Relaxed structures from a DFT study of these cases:
- an O vacancy with added H and F near the interface of amorphous Al2O3 on amorphous InGaZnO4
- an O vacancy near the interface of amorphous Al2O3 on amorphous InGaZnO4

They can include metastable forms and reference structures, such as a clean host or a free molecule. Learned potentials proposed many of the starting structures, and made any amorphous part.

A periodic cell (Al52FGa20HIn20O157Zn20), relaxed in r2SCAN:
271
Lattice="11 0 0 0 11 0 0 0 25.6374" pbc="T T T"
O 7.589 9.494 0.18
O 0.287 9.916 0.199
Ga 8.298 3.772 0.301
In 2.571 3.948 0.494
O 5.694 7.181 0.608
Zn 7.029 0.273 0.738
Zn 3.569 0.54 0.685
In 9.42 9.099 1.025
Ga 5.689 5.3 1.06
O 8.973 5.343 1.074
In 3.576 7.526 1.071
O 1.394 7.73 1.111
O 5.841 3.233 1.152
In 10.957 6.149 1.177
O 3.835 5.394 1.291
O 3.084 2.2 1.639
O 9.077 2.669 1.578
Zn 10.978 2.887 1.624
O 3.331 9.821 1.593
O 0.394 0.964 1.714
Zn 1.452 9.658 1.827
O 0.943 4.453 2.147
O 5.805 0.301 2.341
O 8.742 10.66 2.371
O 9.618 7.566 2.5
Ga 5.758 2.134 2.559
O 6.387 5.555 2.831
Zn 8.435 5.838 2.941
Ga 10.32 0.32 3.053
O 4.287 7.705 3.069
Ga 2.815 2.03 3.435
Zn 8.829 2.904 3.479
O 0.351 9.745 3.454
In 4.229 9.889 3.505
O 1.007 6.715 3.626
O 7.131 2.132 3.797
O 4.564 2.709 3.88
Zn 4.965 4.725 3.939
Ga 1.291 4.883 3.945
Ga 10.706 7.991 3.941
In 7.333 10.942 4.092
O 2.868 0.38 4.196
O 9.401 4.564 4.213
Zn 2.832 7.122 4.21
In 6.024 7.334 4.276
O 10.082 1.504 4.439
O 1.616 3.026 4.363
O 3.178 5.209 4.529
O 5.995 9.399 4.454
O 7.938 6.879 4.94
Zn 1.519 10.188 5.026
O 2.878 8.83 5.074
O 8.767 10.086 5.384
Ga 5.71 2.467 5.468
O 6.162 4.273 5.506
Zn 0.075 2.997 5.625
O 10.664 8.153 5.742
O 6.547 0.921 5.899
O 0.823 4.952 5.871
In 8.342 4.984 5.945
O 5.03 6.85 6.105
In 2.75 4.074 6.328
In 9.725 0.588 6.426
In 8.651 8.256 6.497
O 4.126 2.401 6.581
Zn 0.279 6.572 6.744
O 0.791 10.783 6.743
In 3.803 8.31 6.879
Zn 2.681 0.954 6.977
O 9.681 2.7 6.999
O 1.466 2.567 7.154
Zn 5.702 5.401 7.249
O 4.076 10.43 7.223
O 9.397 6.344 7.373
O 1.702 7.71 7.645
In 6.319 10.867 7.624
O 7.01 8.854 7.668
O 7.426 4.477 7.774
Ga 0.78 9.332 7.917
O 3.971 4.559 8.031
O 8.401 0.469 8.092
In 8.052 2.595 8.513
Ga 4.354 2.658 8.526
O 6.041 1.926 8.655
In 0.201 3.107 8.746
O 10.09 9.082 8.669
O 3.224 1.193 9.048
Zn 8.542 5.555 9.002
O 4.125 8.366 9.001
Ga 3.82 10.289 9.114
O 5.876 6.101 9.254
In 6.25 8.142 9.45
O 1.923 9.8 9.403
Zn 2.225 7.665 9.614
O 10.841 1.267 9.718
O 9.414 3.853 9.661
O 5.616 10.462 9.722
Ga 4.362 5.239 9.783
In 9.304 10.902 9.924
O 1.623 4.015 10
Zn 1.566 0.584 10.081
Ga 9.969 7.925 10.173
O 8.305 7.064 10.263
O 4.414 3.442 10.351
O 0.512 6.996 10.48
Zn 6.081 1.251 10.558
O 8.03 1.496 10.598
O 3.28 6.422 10.741
Ga 2.763 3.065 11.17
O 9.821 9.407 11.339
In 9.28 2.786 11.649
O 2.162 1.427 11.694
In 1.064 5.345 11.655
O 5.772 8.613 11.69
Zn 7.614 6.174 11.963
Ga 4.42 7.227 11.986
F 3.346 9.727 11.973
H 6.629 8.337 12.093
O 5.278 1.23 12.332
O 0.01 3.607 12.327
O 5.664 5.974 12.345
O 8.227 4.455 12.437
O 2.744 4.273 12.557
Zn 5.219 10.346 12.573
O 10.119 1.026 12.862
Ga 0.949 1.266 13.05
O 8.183 7.899 13.105
Ga 9.81 9.023 13.125
Zn 4.39 4.747 13.235
O 3.32 7.522 13.385
Ga 2.244 9.091 13.416
O 0.509 8.277 13.55
O 0.423 5.638 13.717
Ga 5.955 2.055 13.792
O 7.774 2.164 13.88
O 1.571 10.751 13.932
Al 0.104 3.955 14.122
Al 7.898 4.011 14.091
O 5.91 3.907 14.155
O 6.312 10.088 14.22
O 1.041 2.473 14.389
Ga 7.129 8.453 14.476
O 9.421 9.875 14.703
Al 0.532 6.973 14.79
In 9.333 1.054 14.85
O 9.499 3.69 14.91
O 7.578 5.547 15.056
O 4.07 5.648 15.196
O 3.148 9.206 15.151
Al 3.696 7.47 15.263
O 5.704 7.458 15.304
O 5.337 1.435 15.455
Al 5.81 5.395 15.463
O 2.001 6.784 15.709
Al 1.999 10.444 15.672
O 10.13 7.256 15.848
Al 6.201 10.92 15.801
O 3.111 3.379 15.871
Al 1.46 2.501 16.123
O 0.72 4.251 16.099
Al 2.484 5.038 16.057
O 7.975 8.285 16.225
O 7.857 0.289 16.301
O 2.319 0.988 16.348
Al 8.543 6.461 16.277
Al 9.825 9.015 16.256
O 0.513 9.681 16.36
O 10.577 1.832 16.547
Al 4.603 2.74 16.492
Al 9.835 3.517 16.726
O 5.731 4.119 16.788
O 5.516 9.695 16.845
Al 6.293 8.026 17.041
O 8.049 2.804 17.286
O 8.998 5.065 17.262
O 6.889 6.318 17.425
O 4.074 7.621 17.359
Al 7.269 4.355 17.657
O 2.743 10.145 17.723
Al 7.896 1.156 17.841
O 2.563 5.205 17.839
Al 4.187 9.298 17.906
O 4.314 1.926 17.999
O 1.582 2.557 18.089
Al 1.024 9.575 18.062
Al 2.663 1.038 18.192
Al 2.778 6.851 18.357
O 10.126 9.075 18.395
O 10.36 3.47 18.535
O 1.39 7.933 18.529
Al 1.203 4.282 18.639
O 6.476 0.491 18.66
Al 10.907 1.757 18.655
O 0.866 0.17 18.835
O 9.329 0.803 18.794
O 6.736 8.428 18.75
O 0.159 5.713 18.872
Al 9.498 4.998 19.22
Al 7.263 6.745 19.226
Al 10.738 7.391 19.242
O 9 6.816 19.323
O 7.503 4.708 19.387
Al 5.128 1.47 19.528
Al 9.489 10.265 19.633
O 4.564 9.314 19.665
Al 6.388 9.922 19.815
O 3.345 0.836 19.926
O 3.47 6.723 19.976
O 1.903 4.227 20.346
O 5.959 6.346 20.366
O 0.473 1.886 20.456
O 6.011 2.763 20.47
O 8.013 10.121 20.501
Al 0.993 0.17 20.723
Al 6.17 4.581 20.811
Al 4.872 7.726 20.778
O 2.067 9.72 20.829
O 5.59 0.309 20.904
O 9.803 4.692 20.949
O 0.141 7.457 20.965
Al 3.761 10.406 20.997
Al 2.969 5.449 21.083
O 10.47 10.311 21.052
Al 1.312 2.986 21.48
O 6.234 8.738 21.466
O 4.391 4.53 21.632
Al 6.622 1.628 21.842
Al 0.08 5.771 21.821
Al 1.676 8.158 21.773
O 3.635 8.284 22.004
Al 7.606 9.598 22.15
O 8.282 2.327 22.246
O 1.849 6.28 22.164
O 7.205 4.841 22.306
Al 8.885 4.187 22.394
O 1.017 0.429 22.528
O 2.7 2.432 22.494
O 0.474 3.985 22.638
O 3.879 10.921 22.78
Al 4.151 3.339 22.922
Al 10.617 10.219 22.866
O 7.004 0.085 23.009
O 9.081 9.066 22.984
O 5.619 2.371 23.129
O 9.797 5.942 23.075
Al 2.477 0.84 23.315
O 0.773 8.833 23.257
O 5.033 6.442 23.514
Al 4.161 7.914 23.634
Al 6.582 5.762 23.699
Al 9.288 7.453 23.768
Al 5.368 10.832 23.768
Al 8.727 1.73 23.876
O 10.012 0.53 24.163
O 9.329 3.549 24.185
O 7.583 7.168 24.175
O 5.375 9.12 24.239
Al 0.113 3.948 24.331
O 4.063 3.469 24.679
O 2.838 8.046 24.748
O 2.16 0.541 24.972
Al 5.72 2.631 25.025
Al 1.053 8.386 25.003
O 6.696 4.613 25.078
O 5.213 0.811 25.243
O 7.516 1.958 25.169
O 1 5.168 25.204
O 10.278 7.66 25.218
Al 6.575 8.231 25.196
O 0.591 2.579 25.324
Al 0.452 0.747 25.493

A periodic cell (Al52FGa20HIn20O157Zn20, charge +2), relaxed in r2SCAN:
271
Lattice="11 0 0 0 11 0 0 0 25.6374" pbc="T T T"
O 7.574 9.482 0.23
O 0.282 9.922 0.249
Ga 8.305 3.742 0.312
In 2.579 3.941 0.495
Zn 6.949 0.254 0.674
Zn 3.554 0.539 0.665
O 5.725 7.181 0.68
In 3.587 7.504 1.05
In 9.412 9.092 1.048
Ga 5.698 5.291 1.078
O 8.988 5.306 1.114
O 1.4 7.721 1.14
O 5.86 3.218 1.19
In 10.959 6.144 1.161
O 3.845 5.377 1.334
O 3.094 2.194 1.648
O 9.071 2.644 1.623
Zn 10.972 2.896 1.628
O 3.346 9.818 1.589
O 0.417 0.978 1.754
Zn 1.47 9.646 1.839
O 0.932 4.457 2.183
O 5.835 0.279 2.367
O 9.624 7.544 2.541
O 8.789 10.603 2.475
Ga 5.789 2.109 2.587
O 6.393 5.528 2.886
Zn 8.461 5.802 2.953
Ga 10.36 0.314 3.084
O 4.289 7.697 3.066
Ga 2.82 1.999 3.431
Zn 8.814 2.865 3.503
O 0.387 9.731 3.493
In 4.276 9.879 3.47
O 1.014 6.695 3.702
O 7.13 2.084 3.881
O 4.572 2.67 3.904
Zn 4.964 4.67 3.956
Ga 1.334 4.861 3.962
Ga 10.723 7.988 3.962
In 7.356 10.896 4.122
O 2.908 0.348 4.186
Zn 2.839 7.112 4.174
In 6.02 7.301 4.247
O 9.352 4.514 4.29
O 1.645 3.002 4.392
O 10.108 1.463 4.514
O 6.016 9.353 4.457
O 3.194 5.19 4.571
O 7.905 6.876 4.997
Zn 1.576 10.176 5.019
O 2.909 8.805 5.093
Ga 5.667 2.372 5.504
O 8.76 10.07 5.482
Zn 0.054 2.991 5.613
O 6.117 4.195 5.578
O 10.667 8.135 5.774
O 6.448 0.795 5.926
O 0.836 4.903 5.906
In 8.245 4.982 5.958
O 5.04 6.803 6.109
In 2.768 3.988 6.339
In 9.78 0.538 6.487
O 4.079 2.249 6.61
In 8.644 8.242 6.551
Zn 0.256 6.53 6.696
O 0.874 10.724 6.767
In 3.783 8.189 6.862
Zn 2.639 0.875 7.119
O 9.692 2.638 7.061
O 1.455 2.513 7.159
Zn 5.612 5.315 7.285
O 9.374 6.326 7.361
O 4.126 10.115 7.496
O 1.785 7.655 7.694
In 6.309 10.789 7.687
O 7.434 4.419 7.819
O 7.045 8.803 7.819
Ga 0.844 9.293 7.971
O 8.386 0.448 8.101
O 3.948 4.457 8.058
In 8.065 2.581 8.542
O 6.031 1.913 8.646
Ga 4.321 2.63 8.558
O 10.085 9.089 8.565
In 0.189 3.017 8.716
Zn 8.518 5.558 8.975
O 3.277 1.062 9.076
O 5.794 6.168 9.091
Ga 3.837 10.132 9.378
O 10.924 1.104 9.503
O 1.893 9.715 9.476
O 9.569 4.016 9.723
Zn 2.109 7.346 9.656
In 6.319 8.142 9.661
O 5.72 10.413 9.812
O 4.136 8.304 9.853
In 9.322 10.925 9.905
Zn 1.621 0.539 10.14
O 1.463 3.974 10.065
Ga 4.58 5.214 10.066
Ga 9.832 7.968 10.055
O 8.208 7.066 10.207
O 0.235 6.852 10.255
O 4.354 3.373 10.389
Zn 6.042 1.301 10.519
O 8.037 1.544 10.507
O 3.109 6.158 10.765
Ga 2.674 3.16 11.217
O 9.629 9.388 11.244
In 0.026 5.051 11.252
O 2.119 1.501 11.698
Ga 4.294 7.426 11.681
O 5.481 5.892 11.828
F 3.284 9.948 11.924
In 9.038 2.554 11.967
Zn 7.518 6.239 11.982
O 5.862 8.528 12.028
O 5.29 1.222 12.248
H 2.681 5.199 12.159
O 10.867 3.331 12.347
O 8.279 4.539 12.407
Zn 5.253 10.343 12.416
O 2.84 4.359 12.657
O 10.096 0.815 12.816
Ga 0.901 1.231 13.045
Ga 9.779 9.003 13.059
O 8.313 7.747 13.165
O 3.386 7.619 13.25
O 0.54 8.291 13.27
Zn 4.576 4.921 13.354
O 0.272 5.564 13.361
Ga 2.264 9.157 13.366
Ga 5.986 1.998 13.718
O 7.856 2.129 13.773
Ga 6.726 8.428 13.794
O 5.986 3.807 13.932
O 1.529 10.755 13.957
Al 0.07 3.956 14.11
Al 7.81 4.092 14.071
O 6.364 10.21 14.113
O 1.013 2.465 14.342
Al 0.586 6.902 14.401
O 9.491 9.861 14.631
In 9.37 0.966 14.882
O 9.429 3.785 14.882
O 7.479 5.617 15.01
O 3.145 9.243 15.092
O 4.204 5.736 15.193
Al 3.692 7.533 15.209
O 5.778 7.641 15.235
O 5.372 1.46 15.399
O 2.014 6.722 15.372
O 10.267 7.193 15.528
Al 2.001 10.446 15.708
Al 6.226 10.932 15.722
O 3.13 3.427 15.789
Al 5.855 5.758 15.848
O 0.728 4.312 15.909
Al 2.481 5.074 15.969
Al 8.713 6.464 16.01
Al 1.462 2.548 16.072
Al 9.91 8.908 16.07
O 7.864 0.301 16.276
O 2.3 1.028 16.317
Al 4.622 2.777 16.425
O 8.266 8.192 16.391
O 0.502 9.667 16.385
O 10.553 1.885 16.483
Al 9.753 3.536 16.695
O 5.763 4.136 16.732
O 5.563 9.733 16.81
Al 6.593 8.233 16.964
O 8.921 5.143 17.183
O 3.914 7.65 17.221
O 8.054 2.811 17.263
O 6.633 6.405 17.395
Al 7.27 4.345 17.64
O 2.485 5.264 17.745
O 2.751 10.165 17.667
Al 7.907 1.158 17.826
Al 4.198 9.281 17.829
O 4.316 1.976 17.945
O 1.559 2.628 18.029
Al 1.005 9.595 18.105
Al 2.656 1.077 18.153
Al 2.751 6.88 18.336
O 10.331 3.529 18.478
Al 10.911 1.808 18.648
Al 1.186 4.337 18.636
O 1.391 7.949 18.553
O 10.213 9.107 18.574
O 6.481 0.536 18.652
O 6.791 8.514 18.734
O 0.909 0.236 18.818
O 9.348 0.83 18.776
O 0.133 5.757 18.892
Al 9.475 5.054 19.231
Al 7.226 6.794 19.174
O 7.482 4.75 19.344
O 8.963 6.836 19.341
Al 10.711 7.447 19.289
Al 5.126 1.524 19.489
O 4.561 9.333 19.616
Al 9.485 10.308 19.669
Al 6.388 9.974 19.807
O 3.351 0.893 19.884
O 3.489 6.726 19.928
O 1.919 4.257 20.325
O 0.476 1.941 20.437
O 5.97 6.397 20.369
O 6.005 2.807 20.465
O 7.999 10.202 20.526
Al 0.991 0.219 20.721
Al 4.861 7.769 20.743
Al 6.166 4.629 20.807
O 2.075 9.765 20.84
O 5.569 0.353 20.886
Al 3.769 10.472 20.948
O 9.793 4.705 20.953
O 0.12 7.485 21.013
Al 2.975 5.486 21.069
O 10.462 10.385 21.085
Al 1.329 3.019 21.473
O 6.209 8.792 21.46
O 4.399 4.584 21.65
Al 6.609 1.66 21.831
Al 0.074 5.791 21.829
Al 1.672 8.186 21.779
O 3.626 8.245 22
Al 7.601 9.624 22.149
O 1.846 6.293 22.157
O 8.277 2.343 22.255
O 7.203 4.859 22.314
Al 8.882 4.194 22.397
O 1.012 0.488 22.532
O 2.716 2.464 22.496
O 0.475 3.994 22.64
O 3.874 10.93 22.765
Al 4.159 3.378 22.928
Al 10.62 10.254 22.874
O 6.993 0.107 23.02
O 9.073 9.084 22.996
O 5.624 2.403 23.139
O 9.803 5.942 23.102
Al 2.482 0.864 23.307
O 0.779 8.873 23.28
O 5.036 6.441 23.631
Al 4.154 7.911 23.631
Al 6.592 5.76 23.722
Al 9.289 7.467 23.767
Al 5.355 10.827 23.75
Al 8.717 1.724 23.874
O 10.012 0.537 24.194
O 9.329 3.544 24.209
O 7.593 7.166 24.205
Al 0.115 3.947 24.331
O 5.366 9.121 24.26
O 4.071 3.477 24.698
O 2.833 8.05 24.761
O 2.151 0.542 24.967
Al 5.724 2.644 25.028
Al 1.051 8.403 25.015
O 6.704 4.605 25.111
O 5.21 0.81 25.241
O 7.516 1.957 25.186
O 1.011 5.158 25.222
O 10.277 7.668 25.237
Al 6.564 8.217 25.21
O 0.593 2.588 25.353
Al 0.449 0.753 25.505

A periodic cell (Al52FGa20HIn20O157Zn20, charge +2), relaxed in r2SCAN:
271
Lattice="11 0 0 0 11 0 0 0 25.6374" pbc="T T T"
O 7.579 9.477 0.232
Ga 8.312 3.745 0.309
O 0.284 9.913 0.251
In 2.592 3.95 0.498
Zn 6.956 0.251 0.681
Zn 3.56 0.536 0.683
O 5.71 7.186 0.667
Ga 5.71 5.301 1.072
O 8.982 5.321 1.095
In 3.587 7.508 1.09
In 9.415 9.082 1.054
O 5.867 3.232 1.175
In 10.956 6.141 1.166
O 1.4 7.715 1.151
O 3.856 5.376 1.356
O 9.098 2.658 1.613
Zn 0.002 2.899 1.637
O 3.344 9.823 1.623
O 3.099 2.201 1.651
O 0.429 0.973 1.751
Zn 1.466 9.637 1.847
O 0.935 4.479 2.199
O 5.838 0.289 2.37
O 8.793 10.604 2.468
Ga 5.789 2.124 2.568
O 9.635 7.543 2.554
O 6.404 5.567 2.874
Zn 8.452 5.81 2.938
Ga 10.365 0.316 3.075
O 4.292 7.706 3.109
Ga 2.837 2.029 3.441
Zn 8.846 2.891 3.498
O 0.39 9.735 3.506
In 4.276 9.893 3.506
O 7.145 2.123 3.836
O 1.038 6.728 3.755
O 4.588 2.709 3.887
Zn 4.959 4.717 3.931
Ga 1.337 4.884 3.982
Ga 10.718 7.995 3.991
In 7.368 10.926 4.114
O 2.93 0.388 4.221
O 9.349 4.558 4.271
Zn 2.858 7.144 4.279
In 6.031 7.331 4.293
O 1.647 3.02 4.388
O 10.104 1.471 4.489
O 6.018 9.396 4.498
O 3.201 5.212 4.601
O 7.914 6.914 5.04
Zn 1.592 10.2 5.016
O 2.949 8.85 5.158
Ga 5.729 2.447 5.462
O 6.138 4.268 5.538
O 8.733 10.063 5.495
Zn 0.105 2.965 5.64
O 10.65 8.154 5.806
O 6.569 0.909 5.925
O 0.837 4.9 5.92
In 8.258 5 5.958
O 5.061 6.849 6.148
In 2.785 4.06 6.387
In 9.766 0.542 6.465
O 4.141 2.353 6.587
In 8.64 8.248 6.607
Zn 0.254 6.525 6.718
O 0.838 10.755 6.736
In 3.857 8.289 6.949
Zn 2.708 0.928 7.044
O 9.728 2.618 7.034
O 1.502 2.534 7.186
Zn 5.651 5.376 7.314
O 4.152 10.403 7.339
O 9.378 6.307 7.402
O 1.736 7.647 7.608
In 6.339 10.824 7.628
O 7.413 4.402 7.796
O 7.012 8.842 7.849
Ga 0.787 9.253 7.839
O 8.407 0.411 8.118
O 4 4.505 8.116
In 8.078 2.536 8.503
Ga 4.398 2.648 8.503
O 6.057 1.822 8.635
O 10.087 9.041 8.586
In 0.212 3.022 8.762
Zn 8.527 5.487 9.015
O 3.264 1.175 9.14
O 4.128 8.31 9.098
O 5.893 6.107 9.231
Ga 3.831 10.235 9.21
O 1.92 9.722 9.337
O 10.874 1.119 9.546
Zn 2.222 7.557 9.566
In 6.243 8.123 9.648
O 9.439 3.798 9.651
O 1.687 3.835 10.029
O 5.587 10.369 9.973
In 9.299 10.891 9.952
Zn 1.533 0.439 10.089
Ga 4.588 5.181 10.097
Ga 9.942 7.883 10.075
O 8.276 7.048 10.207
O 0.44 6.889 10.314
O 4.529 3.325 10.37
Zn 6.069 1.336 10.557
O 8.029 1.484 10.575
O 3.13 6.27 10.768
Ga 2.88 2.815 11.059
O 9.739 9.341 11.26
In 1.071 5.261 11.493
O 2.117 1.293 11.676
In 9.171 2.788 11.729
O 5.411 5.706 11.944
Zn 7.566 6.211 11.925
F 3.226 9.645 11.858
Ga 4.28 7.175 11.998
O 5.731 8.381 11.977
O 5.196 1.195 12.248
Zn 5.218 10.29 12.216
O 10.904 3.684 12.268
O 8.086 4.474 12.373
O 2.908 3.909 12.632
O 10.125 1.04 12.769
Ga 0.924 1.204 13.062
O 8.25 7.726 13.13
Ga 9.771 8.894 13.051
H 2.402 3.416 13.338
Zn 4.47 4.746 13.436
O 3.262 7.486 13.428
O 0.539 8.24 13.353
Ga 2.244 9.125 13.405
O 0.769 5.56 13.573
Ga 5.972 1.936 13.704
O 7.822 2.13 13.74
Ga 6.677 8.389 13.793
O 6.298 10.165 14.031
O 1.502 10.732 13.982
O 5.918 3.729 14.065
Al 0.071 4.006 14.069
Al 7.757 4.029 14.051
O 1.194 2.597 14.211
Al 0.673 6.941 14.585
O 9.487 9.867 14.551
In 9.29 0.982 14.772
O 9.441 3.856 14.807
O 7.441 5.578 14.997
O 3.136 9.238 15.114
O 4.15 5.695 15.242
O 5.726 7.605 15.225
Al 3.679 7.519 15.324
O 5.336 1.398 15.392
O 10.21 7.178 15.515
O 2.006 6.783 15.679
Al 1.978 10.421 15.74
Al 6.198 10.878 15.667
O 3.113 3.412 15.805
Al 5.832 5.693 15.849
Al 1.429 2.525 16.043
O 0.691 4.271 15.988
Al 8.652 6.442 16.013
Al 9.854 8.921 16.014
Al 2.466 5.057 16.055
O 7.844 0.243 16.221
O 2.271 1.016 16.305
O 10.563 1.887 16.286
O 8.216 8.202 16.333
Al 4.62 2.739 16.413
O 0.46 9.636 16.387
Al 9.803 3.538 16.633
O 5.748 4.101 16.779
O 5.54 9.713 16.793
Al 6.558 8.212 16.96
O 8.078 2.762 17.186
O 8.919 5.109 17.163
O 3.959 7.639 17.277
O 6.651 6.393 17.365
Al 7.293 4.275 17.626
O 2.722 10.143 17.654
Al 7.91 1.114 17.767
O 2.521 5.21 17.823
Al 4.19 9.289 17.848
O 4.3 1.935 17.934
O 1.527 2.586 18.041
Al 0.969 9.565 18.114
Al 2.638 1.06 18.153
Al 2.748 6.861 18.349
O 10.308 3.481 18.46
O 6.492 0.519 18.636
O 1.384 7.926 18.56
O 10.204 9.08 18.607
O 9.356 0.802 18.732
Al 10.909 1.794 18.724
Al 1.18 4.303 18.65
O 6.791 8.497 18.722
O 0.897 0.212 18.835
O 0.123 5.721 18.876
Al 9.466 5.018 19.222
Al 7.222 6.77 19.152
O 7.487 4.709 19.325
O 8.958 6.803 19.326
Al 10.704 7.414 19.29
Al 5.127 1.5 19.477
O 4.562 9.324 19.621
Al 9.486 10.299 19.676
Al 6.394 9.957 19.803
O 3.341 0.869 19.884
O 3.479 6.722 19.949
O 1.903 4.236 20.344
O 5.966 6.371 20.343
O 0.47 1.919 20.473
O 6.002 2.785 20.456
O 7.999 10.201 20.527
Al 1 0.19 20.739
Al 6.164 4.606 20.794
Al 4.864 7.747 20.751
O 2.076 9.74 20.844
O 5.569 0.336 20.876
O 9.797 4.681 20.948
O 0.123 7.454 21.012
Al 3.771 10.453 20.957
Al 2.971 5.468 21.075
O 10.458 10.383 21.096
O 6.222 8.768 21.448
Al 1.329 3.003 21.499
O 4.398 4.564 21.641
Al 6.61 1.643 21.827
Al 0.076 5.769 21.834
Al 1.675 8.162 21.785
O 3.633 8.243 22.01
Al 7.602 9.611 22.149
O 1.849 6.276 22.169
O 8.277 2.331 22.255
O 7.202 4.849 22.3
Al 8.88 4.183 22.395
O 1.024 0.462 22.545
O 2.717 2.45 22.51
O 0.473 3.986 22.652
O 3.882 10.924 22.767
Al 4.163 3.368 22.928
Al 10.621 10.24 22.885
O 6.99 0.095 23.015
O 9.074 9.074 22.998
O 5.626 2.391 23.135
O 9.795 5.93 23.097
Al 2.491 0.85 23.321
O 0.779 8.852 23.283
O 5.038 6.433 23.607
Al 4.156 7.902 23.643
Al 6.595 5.756 23.708
Al 9.291 7.457 23.769
Al 5.359 10.823 23.758
Al 8.722 1.719 23.877
O 10.017 0.53 24.196
O 9.332 3.535 24.208
O 7.592 7.162 24.201
Al 0.116 3.939 24.342
O 5.371 9.117 24.257
O 4.079 3.481 24.696
O 2.842 8.044 24.782
O 2.161 0.529 24.98
Al 5.731 2.644 25.024
Al 1.058 8.393 25.022
O 6.712 4.606 25.097
O 5.211 0.809 25.246
O 7.519 1.951 25.187
O 1.013 5.152 25.229
O 10.279 7.66 25.239
Al 6.569 8.217 25.208
O 0.604 2.58 25.355
Al 0.456 0.746 25.51
